Relaxed structures from a DFT study of the reaction NMe2* → MeN=CH2* + H* (ligand's decomposition on a metal; following HNMe2 → NMe2* + H) on bare Ru(0001)

They can include metastable forms and reference structures, such as a clean host or a free molecule. Learned potentials proposed many of the starting structures, and made any amorphous part.

A slab (C2H6NRu64), relaxed in r2SCAN+rVV10 with the first 32 atoms held:
73
Lattice="10.788 0 0 -5.394 9.3427 0 0 0 22.5" pbc="T T F"
Ru 0 1.557 6
Ru 2.697 1.557 6
Ru 5.394 1.557 6
Ru 8.091 1.557 6
Ru -1.348 3.893 6
Ru 1.349 3.893 6
Ru 4.046 3.893 6
Ru 6.743 3.893 6
Ru -2.697 6.229 6
Ru 0 6.229 6
Ru 2.697 6.229 6
Ru 5.394 6.229 6
Ru -4.045 8.564 6
Ru -1.348 8.564 6
Ru 1.349 8.564 6
Ru 4.046 8.564 6
Ru 1.349 0.779 8.126
Ru 4.045 0.779 8.126
Ru 6.743 0.779 8.126
Ru 9.44 0.779 8.126
Ru 0 3.114 8.126
Ru 2.697 3.114 8.126
Ru 5.394 3.114 8.126
Ru 8.091 3.114 8.126
Ru -1.348 5.45 8.126
Ru 1.349 5.45 8.126
Ru 4.046 5.45 8.126
Ru 6.743 5.45 8.126
Ru -2.697 7.786 8.126
Ru 0 7.786 8.126
Ru 2.697 7.786 8.126
Ru 5.394 7.786 8.126
Ru -1.347 3.895 10.249
Ru 4.046 3.893 10.246
Ru 0.007 6.224 10.247
Ru -4.047 8.565 10.249
Ru 1.347 8.562 10.249
Ru -0.003 1.555 10.259
Ru 2.698 1.558 10.258
Ru 5.397 1.557 10.253
Ru 8.091 1.557 10.252
Ru 1.353 3.904 10.251
Ru 6.744 3.89 10.253
Ru -2.698 6.227 10.257
Ru 2.689 6.219 10.251
Ru 5.393 6.227 10.257
Ru -1.347 8.565 10.256
Ru 4.046 8.568 10.258
Ru 1.348 0.776 12.301
Ru 4.049 0.781 12.303
Ru 6.744 0.784 12.306
Ru 9.434 0.781 12.306
Ru -0.008 3.088 12.298
Ru 2.709 3.088 12.293
Ru 5.397 3.113 12.305
Ru 8.086 3.11 12.305
Ru 6.741 5.446 12.304
Ru -1.378 5.464 12.294
Ru 4.073 5.453 12.293
Ru -2.697 7.786 12.299
Ru -0.027 7.804 12.294
Ru 2.716 7.807 12.297
Ru 5.397 7.788 12.301
Ru 1.342 5.452 12.427
N 1.356 5.435 14.37
H 0.298 3.615 14.589
H 2.4 7.259 14.606
C 0.759 4.406 15.196
C 1.944 6.461 15.206
H 1.517 3.934 15.836
H -0.02 4.832 15.842
H 2.728 6.036 15.848
H 1.181 6.918 15.851

A slab (C2H6NRu64), relaxed in r2SCAN+rVV10 with the first 32 atoms held:
73
Lattice="10.788 0 0 -5.394 9.3427 0 0 0 22.5" pbc="T T F"
Ru 0 1.557 6
Ru 2.697 1.557 6
Ru 5.394 1.557 6
Ru 8.091 1.557 6
Ru -1.348 3.893 6
Ru 1.349 3.893 6
Ru 4.046 3.893 6
Ru 6.743 3.893 6
Ru -2.697 6.229 6
Ru 0 6.229 6
Ru 2.697 6.229 6
Ru 5.394 6.229 6
Ru -4.045 8.564 6
Ru -1.348 8.564 6
Ru 1.349 8.564 6
Ru 4.046 8.564 6
Ru 1.349 0.779 8.126
Ru 4.045 0.779 8.126
Ru 6.743 0.779 8.126
Ru 9.44 0.779 8.126
Ru 0 3.114 8.126
Ru 2.697 3.114 8.126
Ru 5.394 3.114 8.126
Ru 8.091 3.114 8.126
Ru -1.348 5.45 8.126
Ru 1.349 5.45 8.126
Ru 4.046 5.45 8.126
Ru 6.743 5.45 8.126
Ru -2.697 7.786 8.126
Ru 0 7.786 8.126
Ru 2.697 7.786 8.126
Ru 5.394 7.786 8.126
Ru -1.347 3.895 10.249
Ru 4.045 3.892 10.246
Ru 0.006 6.224 10.245
Ru -4.047 8.565 10.249
Ru 1.347 8.562 10.25
Ru -0.003 1.555 10.259
Ru 2.697 1.557 10.257
Ru 5.397 1.557 10.253
Ru 8.09 1.557 10.252
Ru 1.353 3.904 10.252
Ru 6.744 3.89 10.253
Ru -2.698 6.226 10.257
Ru 2.689 6.218 10.251
Ru 5.394 6.227 10.257
Ru -1.347 8.565 10.257
Ru 4.046 8.568 10.259
Ru 1.347 0.775 12.302
Ru 4.049 0.782 12.304
Ru 6.743 0.785 12.305
Ru 9.435 0.781 12.306
Ru -0.009 3.088 12.298
Ru 2.711 3.088 12.293
Ru 5.394 3.112 12.305
Ru 8.087 3.11 12.305
Ru 6.741 5.444 12.303
Ru -1.378 5.464 12.294
Ru 4.072 5.451 12.292
Ru -2.696 7.786 12.3
Ru -0.029 7.803 12.294
Ru 2.717 7.806 12.297
Ru 5.395 7.788 12.301
Ru 1.344 5.455 12.429
N 1.35 5.453 14.37
H 0.279 3.644 14.601
H 2.302 7.329 14.598
C 0.788 4.408 15.202
C 1.966 6.471 15.196
H 2.841 6.066 15.723
H 1.574 3.907 15.785
H 0.053 4.829 15.902
H 1.255 6.843 15.946

A slab (C2H6NRu64), relaxed in r2SCAN+rVV10 with the first 32 atoms held:
73
Lattice="10.788 0 0 -5.394 9.3427 0 0 0 22.5" pbc="T T F"
Ru 0 1.557 6
Ru 2.697 1.557 6
Ru 5.394 1.557 6
Ru 8.091 1.557 6
Ru -1.348 3.893 6
Ru 1.349 3.893 6
Ru 4.046 3.893 6
Ru 6.743 3.893 6
Ru -2.697 6.229 6
Ru 0 6.229 6
Ru 2.697 6.229 6
Ru 5.394 6.229 6
Ru -4.045 8.564 6
Ru -1.348 8.564 6
Ru 1.349 8.564 6
Ru 4.046 8.564 6
Ru 1.349 0.779 8.126
Ru 4.045 0.779 8.126
Ru 6.743 0.779 8.126
Ru 9.44 0.779 8.126
Ru 0 3.114 8.126
Ru 2.697 3.114 8.126
Ru 5.394 3.114 8.126
Ru 8.091 3.114 8.126
Ru -1.348 5.45 8.126
Ru 1.349 5.45 8.126
Ru 4.046 5.45 8.126
Ru 6.743 5.45 8.126
Ru -2.697 7.786 8.126
Ru 0 7.786 8.126
Ru 2.697 7.786 8.126
Ru 5.394 7.786 8.126
Ru -1.347 3.895 10.249
Ru 4.046 3.893 10.246
Ru 0.008 6.224 10.247
Ru -4.047 8.565 10.249
Ru 1.348 8.563 10.249
Ru -0.002 1.555 10.258
Ru 2.698 1.557 10.257
Ru 5.397 1.557 10.253
Ru 8.091 1.558 10.252
Ru 1.352 3.905 10.251
Ru 6.745 3.89 10.254
Ru -2.697 6.227 10.257
Ru 2.69 6.219 10.25
Ru 5.394 6.227 10.258
Ru -1.347 8.565 10.256
Ru 4.046 8.568 10.259
Ru 1.347 0.775 12.302
Ru 4.049 0.782 12.303
Ru 6.744 0.786 12.305
Ru 9.436 0.78 12.306
Ru -0.009 3.087 12.297
Ru 2.711 3.09 12.291
Ru 5.395 3.113 12.305
Ru 8.086 3.11 12.306
Ru 6.742 5.444 12.303
Ru -1.378 5.465 12.294
Ru 4.072 5.452 12.293
Ru -2.695 7.786 12.299
Ru -0.029 7.804 12.294
Ru 2.718 7.806 12.297
Ru 5.394 7.789 12.302
Ru 1.343 5.454 12.43
N 1.335 5.453 14.372
H 0.417 3.56 14.596
H 2.235 7.353 14.605
C 0.778 4.403 15.2
C 1.877 6.506 15.205
H -0.066 4.782 15.792
H 2.721 6.133 15.801
H 1.538 4.013 15.892
H 1.109 6.886 15.894

A slab (C2H6NRu64), relaxed in r2SCAN+rVV10 with the first 32 atoms held:
73
Lattice="10.788 0 0 -5.394 9.3427 0 0 0 22.5" pbc="T T F"
Ru 0 1.557 6
Ru 2.697 1.557 6
Ru 5.394 1.557 6
Ru 8.091 1.557 6
Ru -1.348 3.893 6
Ru 1.348 3.893 6
Ru 4.045 3.893 6
Ru 6.743 3.893 6
Ru -2.697 6.228 6
Ru 0 6.228 6
Ru 2.697 6.228 6
Ru 5.394 6.228 6
Ru -4.045 8.564 6
Ru -1.348 8.564 6
Ru 1.348 8.564 6
Ru 4.045 8.564 6
Ru 1.348 0.779 8.126
Ru 4.045 0.779 8.126
Ru 6.743 0.779 8.126
Ru 9.44 0.779 8.126
Ru 0 3.114 8.126
Ru 2.697 3.114 8.126
Ru 5.394 3.114 8.126
Ru 8.091 3.114 8.126
Ru -1.348 5.45 8.126
Ru 1.348 5.45 8.126
Ru 4.045 5.45 8.126
Ru 6.743 5.45 8.126
Ru -2.697 7.786 8.126
Ru 0 7.786 8.126
Ru 2.697 7.786 8.126
Ru 5.394 7.786 8.126
Ru 2.704 1.558 10.25
Ru 8.091 1.56 10.249
Ru 1.357 3.9 10.235
Ru 4.043 3.88 10.25
Ru 2.683 6.236 10.25
Ru 0.001 1.553 10.256
Ru 5.39 1.56 10.254
Ru -1.353 3.899 10.256
Ru 6.74 3.895 10.253
Ru -2.698 6.226 10.255
Ru 0.002 6.238 10.25
Ru 5.406 6.239 10.257
Ru -4.051 8.568 10.255
Ru -1.348 8.567 10.258
Ru 1.346 8.563 10.254
Ru 4.043 8.566 10.254
Ru 1.352 0.761 12.295
Ru 4.046 0.78 12.305
Ru 6.745 0.785 12.307
Ru 9.424 0.764 12.301
Ru -0.033 3.098 12.293
Ru 5.413 3.101 12.299
Ru 8.066 3.115 12.302
Ru -1.367 5.467 12.296
Ru 4.079 5.475 12.28
Ru 6.764 5.452 12.303
Ru -2.698 7.788 12.303
Ru -0.002 7.792 12.306
Ru 2.692 7.812 12.3
Ru 5.403 7.808 12.303
Ru 2.673 3.16 12.365
Ru 1.375 5.414 12.364
N 2.024 4.287 14.053
H 0.165 3.212 14.345
H 3.869 5.355 14.381
C 0.995 3.695 14.907
C 3.039 4.869 14.932
H 1.421 2.908 15.54
H 0.522 4.462 15.533
H 3.5 4.095 15.557
H 2.599 5.647 15.568

A slab (C2H6NRu64), relaxed in r2SCAN+rVV10 with the first 32 atoms held:
73
Lattice="10.788 0 0 -5.394 9.3427 0 0 0 22.5" pbc="T T F"
Ru 0 1.557 6
Ru 2.697 1.557 6
Ru 5.394 1.557 6
Ru 8.091 1.557 6
Ru -1.348 3.893 6
Ru 1.348 3.893 6
Ru 4.045 3.893 6
Ru 6.743 3.893 6
Ru -2.697 6.228 6
Ru 0 6.228 6
Ru 2.697 6.228 6
Ru 5.394 6.228 6
Ru -4.045 8.564 6
Ru -1.348 8.564 6
Ru 1.348 8.564 6
Ru 4.045 8.564 6
Ru 1.348 0.779 8.126
Ru 4.045 0.779 8.126
Ru 6.743 0.779 8.126
Ru 9.44 0.779 8.126
Ru 0 3.114 8.126
Ru 2.697 3.114 8.126
Ru 5.394 3.114 8.126
Ru 8.091 3.114 8.126
Ru -1.348 5.45 8.126
Ru 1.348 5.45 8.126
Ru 4.045 5.45 8.126
Ru 6.743 5.45 8.126
Ru -2.697 7.786 8.126
Ru 0 7.786 8.126
Ru 2.697 7.786 8.126
Ru 5.394 7.786 8.126
Ru -0.001 1.555 10.236
Ru 2.703 1.557 10.25
Ru 5.394 1.562 10.249
Ru 8.092 1.561 10.246
Ru -1.352 3.897 10.244
Ru 1.345 3.89 10.238
Ru 0.001 6.239 10.245
Ru 1.348 8.566 10.25
Ru 4.043 3.885 10.252
Ru 6.74 3.897 10.255
Ru -2.702 6.236 10.259
Ru 2.69 6.238 10.251
Ru 5.403 6.236 10.254
Ru -4.046 8.56 10.251
Ru -1.347 8.568 10.255
Ru 4.043 8.566 10.251
Ru 1.332 0.745 12.313
Ru 4.07 0.771 12.326
Ru 6.738 0.785 12.303
Ru 9.437 0.78 12.295
Ru -0.045 3.109 12.345
Ru 5.417 3.121 12.302
Ru 8.075 3.109 12.297
Ru 1.386 5.44 12.342
Ru -1.372 5.469 12.293
Ru 4.088 5.478 12.281
Ru 6.751 5.454 12.304
Ru -2.694 7.783 12.306
Ru 0 7.797 12.298
Ru 2.697 7.808 12.301
Ru 5.398 7.805 12.297
Ru 2.685 3.178 12.405
H 2.73 1.585 13.364
N 1.848 4.265 13.993
C 0.601 3.597 14.302
H -0.092 4.26 14.838
H 3.543 5.219 14.814
H 0.758 2.673 14.875
C 2.627 4.717 15.145
H 2.036 5.422 15.739
H 2.902 3.859 15.768

A slab (C2H6NRu64), relaxed in r2SCAN+rVV10 with the first 32 atoms held:
73
Lattice="10.788 0 0 -5.394 9.3427 0 0 0 22.5" pbc="T T F"
Ru 0 1.557 6
Ru 2.697 1.557 6
Ru 5.394 1.557 6
Ru 8.091 1.557 6
Ru -1.348 3.893 6
Ru 1.348 3.893 6
Ru 4.045 3.893 6
Ru 6.743 3.893 6
Ru -2.697 6.228 6
Ru 0 6.228 6
Ru 2.697 6.228 6
Ru 5.394 6.228 6
Ru -4.045 8.564 6
Ru -1.348 8.564 6
Ru 1.348 8.564 6
Ru 4.045 8.564 6
Ru 1.348 0.779 8.126
Ru 4.045 0.779 8.126
Ru 6.743 0.779 8.126
Ru 9.44 0.779 8.126
Ru 0 3.114 8.126
Ru 2.697 3.114 8.126
Ru 5.394 3.114 8.126
Ru 8.091 3.114 8.126
Ru -1.348 5.45 8.126
Ru 1.348 5.45 8.126
Ru 4.045 5.45 8.126
Ru 6.743 5.45 8.126
Ru -2.697 7.786 8.126
Ru 0 7.786 8.126
Ru 2.697 7.786 8.126
Ru 5.394 7.786 8.126
Ru 2.7 1.55 10.249
Ru 8.088 1.558 10.249
Ru 1.348 3.894 10.235
Ru 6.741 3.9 10.247
Ru -0.01 6.238 10.245
Ru 2.694 6.228 10.243
Ru 5.413 6.24 10.222
Ru -1.348 8.563 10.245
Ru 0.003 1.558 10.257
Ru 5.388 1.563 10.262
Ru -1.35 3.898 10.261
Ru 4.046 3.893 10.25
Ru -2.695 6.226 10.256
Ru -4.051 8.573 10.255
Ru 1.344 8.563 10.257
Ru 4.045 8.56 10.251
Ru 1.329 0.766 12.304
Ru 4.047 0.757 12.318
Ru 6.751 0.78 12.309
Ru 9.427 0.772 12.3
Ru -0.04 3.084 12.298
Ru 5.431 3.099 12.317
Ru 8.075 3.11 12.302
Ru 1.364 5.408 12.35
Ru -1.366 5.455 12.302
Ru 4.043 5.472 12.323
Ru 6.757 5.454 12.296
Ru -2.702 7.786 12.298
Ru -0.004 7.797 12.298
Ru 2.685 7.809 12.296
Ru 5.403 7.804 12.294
Ru 2.654 3.169 12.406
H 4.016 2.319 13.371
N 2.179 4.451 14.013
C 3.397 5.178 14.32
H 0.503 3.471 14.843
H 4.113 4.562 14.88
H 3.189 6.109 14.861
C 1.406 4.001 15.167
H 2.011 3.323 15.779
H 1.107 4.863 15.773

A slab (C2H6NRu64), relaxed in r2SCAN+rVV10 with the first 32 atoms held:
73
Lattice="10.788 0 0 -5.394 9.3427 0 0 0 22.5" pbc="T T F"
Ru 0 1.557 6
Ru 2.697 1.557 6
Ru 5.394 1.557 6
Ru 8.091 1.557 6
Ru -1.348 3.893 6
Ru 1.348 3.893 6
Ru 4.045 3.893 6
Ru 6.743 3.893 6
Ru -2.697 6.228 6
Ru 0 6.228 6
Ru 2.697 6.228 6
Ru 5.394 6.228 6
Ru -4.045 8.564 6
Ru -1.348 8.564 6
Ru 1.348 8.564 6
Ru 4.045 8.564 6
Ru 1.348 0.779 8.126
Ru 4.045 0.779 8.126
Ru 6.743 0.779 8.126
Ru 9.44 0.779 8.126
Ru 0 3.114 8.126
Ru 2.697 3.114 8.126
Ru 5.394 3.114 8.126
Ru 8.091 3.114 8.126
Ru -1.348 5.45 8.126
Ru 1.348 5.45 8.126
Ru 4.045 5.45 8.126
Ru 6.743 5.45 8.126
Ru -2.697 7.786 8.126
Ru 0 7.786 8.126
Ru 2.697 7.786 8.126
Ru 5.394 7.786 8.126
Ru 2.701 1.551 10.245
Ru 8.086 1.557 10.247
Ru 1.35 3.895 10.234
Ru 4.044 3.896 10.247
Ru 6.736 3.896 10.248
Ru -0.005 6.239 10.245
Ru 2.697 6.228 10.247
Ru 5.414 6.242 10.224
Ru 4.044 8.56 10.248
Ru -0.001 1.556 10.254
Ru 5.388 1.555 10.26
Ru -1.352 3.896 10.254
Ru -2.696 6.224 10.251
Ru -4.05 8.571 10.251
Ru -1.348 8.567 10.257
Ru 1.342 8.563 10.26
Ru 1.336 0.76 12.294
Ru 4.04 0.78 12.302
Ru 6.748 0.785 12.308
Ru 9.425 0.762 12.299
Ru -0.043 3.092 12.29
Ru 5.41 3.086 12.299
Ru 8.067 3.117 12.3
Ru 6.789 5.436 12.318
Ru -1.377 5.453 12.295
Ru -2.688 7.794 12.299
Ru -0.004 7.785 12.302
Ru 2.678 7.817 12.299
Ru 5.403 7.837 12.319
Ru 2.661 3.154 12.354
Ru 1.363 5.407 12.354
Ru 4.027 5.444 12.387
H 5.392 6.231 13.329
N 2.118 4.341 14
C 3.33 5.04 14.349
H 0.404 3.355 14.752
H 4.033 4.404 14.902
H 3.134 5.966 14.905
C 1.301 3.872 15.117
H 1.876 3.173 15.733
H 0.983 4.722 15.73

A slab (C2H6NRu64), relaxed in r2SCAN+rVV10 with the first 32 atoms held:
73
Lattice="10.788 0 0 -5.394 9.3427 0 0 0 22.5" pbc="T T F"
Ru 0 1.557 6
Ru 2.697 1.557 6
Ru 5.394 1.557 6
Ru 8.091 1.557 6
Ru -1.348 3.893 6
Ru 1.348 3.893 6
Ru 4.045 3.893 6
Ru 6.743 3.893 6
Ru -2.697 6.228 6
Ru 0 6.228 6
Ru 2.697 6.228 6
Ru 5.394 6.228 6
Ru -4.045 8.564 6
Ru -1.348 8.564 6
Ru 1.348 8.564 6
Ru 4.045 8.564 6
Ru 1.348 0.779 8.126
Ru 4.045 0.779 8.126
Ru 6.743 0.779 8.126
Ru 9.44 0.779 8.126
Ru 0 3.114 8.126
Ru 2.697 3.114 8.126
Ru 5.394 3.114 8.126
Ru 8.091 3.114 8.126
Ru -1.348 5.45 8.126
Ru 1.348 5.45 8.126
Ru 4.045 5.45 8.126
Ru 6.743 5.45 8.126
Ru -2.697 7.786 8.126
Ru 0 7.786 8.126
Ru 2.697 7.786 8.126
Ru 5.394 7.786 8.126
Ru 2.7 1.558 10.237
Ru 5.387 1.561 10.246
Ru 8.091 1.559 10.245
Ru -1.359 3.896 10.245
Ru 1.357 3.898 10.241
Ru 4.044 3.885 10.24
Ru -2.696 6.227 10.25
Ru 2.686 6.231 10.248
Ru 1.349 8.566 10.245
Ru -0.001 1.552 10.253
Ru 6.742 3.89 10.256
Ru 0 6.238 10.253
Ru 5.399 6.234 10.255
Ru -4.046 8.566 10.259
Ru -1.347 8.566 10.253
Ru 4.044 8.566 10.255
Ru 1.348 0.75 12.293
Ru 4.054 0.775 12.294
Ru 6.737 0.78 12.3
Ru 9.414 0.758 12.297
Ru -0.032 3.072 12.338
Ru 5.398 3.107 12.296
Ru 8.076 3.12 12.296
Ru 6.759 5.448 12.299
Ru -1.395 5.456 12.32
Ru 4.081 5.472 12.274
Ru -2.704 7.783 12.299
Ru -0.005 7.827 12.323
Ru 2.704 7.809 12.296
Ru 5.397 7.793 12.298
Ru 2.672 3.145 12.419
Ru 1.386 5.448 12.406
H 0.012 6.237 13.358
N 2.032 4.3 14.047
C 1.273 3.133 14.122
H 0.112 3.307 14.184
H 1.523 2.431 14.921
H 3.606 5.413 14.876
C 2.851 4.689 15.192
H 3.351 3.816 15.621
H 2.212 5.158 15.946
